Relaxed surfaces of In2AlI5 (C2/m)

Miller indices refer to the conventional cell with roughly a = 19.3 Å, b = 8.0 Å, c = 9.9 Å, beta = 115.0°. A slab's termination, or an adsorbate's site, needn't be the most stable one. Unless it was free, the lattice is the bulk crystal's, which may come from another functional.

A (20-1) slab (4 Al, 20 I and 8 In atoms), relaxed in r2SCAN:
32
Lattice="8.1933 0 0 4.0966 10.9807 0 0 0 29.7405" pbc="T T F"
I 2.036 0.723 7.148
I 6.158 0.723 7.148
Al 4.097 0.015 8.456
I 8.193 8.445 8.7
In 4.097 7.092 8.98
In 8.193 2.166 9.519
I 2.06 5.379 10.665
I 6.133 5.379 10.665
I 4.097 1.023 10.812
I 4.097 9.938 11
In 8.193 7.531 12.064
In 4.097 3.928 12.701
I 8.193 2.572 12.889
Al 8.193 0.065 13.346
I 6.162 10.344 14.636
I 10.225 10.344 14.636
I 6.128 6.096 15.104
I 10.258 6.096 15.104
Al 8.193 5.394 16.394
I 8.193 2.887 16.851
In 4.097 1.531 17.039
In 4.097 8.908 17.676
I 8.193 6.502 18.74
I 4.097 4.436 18.929
I 2.06 0.079 19.075
I 6.133 0.079 19.075
In 8.193 3.292 20.221
In 8.193 9.347 20.76
I 4.097 7.995 21.04
Al 4.097 5.443 21.284
I 2.036 4.736 22.592
I 6.158 4.736 22.592

A (001) slab (4 Al, 20 I and 8 In atoms), relaxed in r2SCAN with the first 20 atoms held:
32
Lattice="8.1933 0 0 4.0966 9.714 0 0 0 34.4595" pbc="T T F"
In 8.193 5.938 11.759
I 2.098 3.472 12.713
I 6.096 3.472 12.713
In 8.193 1.006 13.666
I 6.132 7.354 14.637
I 10.255 7.354 14.637
In 4.097 4.188 15.158
Al 8.193 8.097 15.948
I 8.193 3.402 16.204
I 4.097 0.916 16.252
I 4.097 9.5 18.208
I 8.193 7.014 18.256
Al 8.193 2.319 18.512
In 4.097 6.228 19.301
I 2.061 3.062 19.822
I 6.132 3.062 19.822
In 8.193 9.41 20.793
I 6.096 6.944 21.747
I 10.291 6.944 21.747
In 8.193 4.478 22.7
I 4.097 9.695 7.282
I 4.097 6.038 9.42
Al 4.097 8.596 9.518
In 4.097 2.585 10.303
I 6.15 9.303 10.915
I 10.237 9.303 10.915
I 2.043 1.113 23.545
I 6.15 1.113 23.545
In 4.097 7.831 24.156
Al 4.097 1.82 24.942
I 4.097 4.378 25.039
I 4.097 0.721 27.177
